Relaxed crystal structures

K3W4O13 (I4/mmm), relaxed in r2SCAN+U:
{"group": "I4/mmm", "cell": {"a": 3.856, "c": 34.351}, "sites": [["O", "2a", 0, 0, 0], ["K", "2b", 0.5, 0.5, 0], ["W", "4e", 0, 0, 0.0592], ["O", "8g", 0, 0.5, 0.0566], ["O", "4e", 0, 0, 0.1118], ["K", "4e", 0.5, 0.5, 0.1221], ["W", "4e", 0, 0, 0.189], ["O", "8g", 0, 0.5, 0.1783], ["O", "4e", 0, 0, 0.2377]]}

K2W4O13 (Fmm2), relaxed in r2SCAN+U:
{"group": "Fmm2", "cell": {"a": 5.447, "b": 33.226, "c": 5.456}, "sites": [["O", "4a", 0, 0, 0], ["W", "8c", 0, 0.0571, 0.0421], ["O", "16e", 0.2504, 0.0567, 0.2611], ["O", "8c", 0, 0.1126, 0.0085], ["K", "8c", 0, 0.1194, 0.5192], ["W", "8c", 0, 0.1869, 0.0193], ["O", "16e", 0.2504, 0.1774, 0.2599], ["O", "8c", 0, 0.2374, 0.0145]]}

Na2W4O13 (Fmm2), relaxed in r2SCAN+U:
{"group": "Fmm2", "cell": {"a": 5.42, "b": 32.375, "c": 5.429}, "sites": [["O", "4a", 0, 0, 0], ["W", "8c", 0, 0.0586, 0.0427], ["O", "16e", 0.2514, 0.0586, 0.2612], ["O", "8c", 0, 0.1152, 0.0029], ["Na", "8c", 0, 0.1235, 0.5315], ["W", "8c", 0, 0.1858, 0.0192], ["O", "16e", 0.2512, 0.1754, 0.2576], ["O", "8c", 0, 0.2378, 0.0127]]}
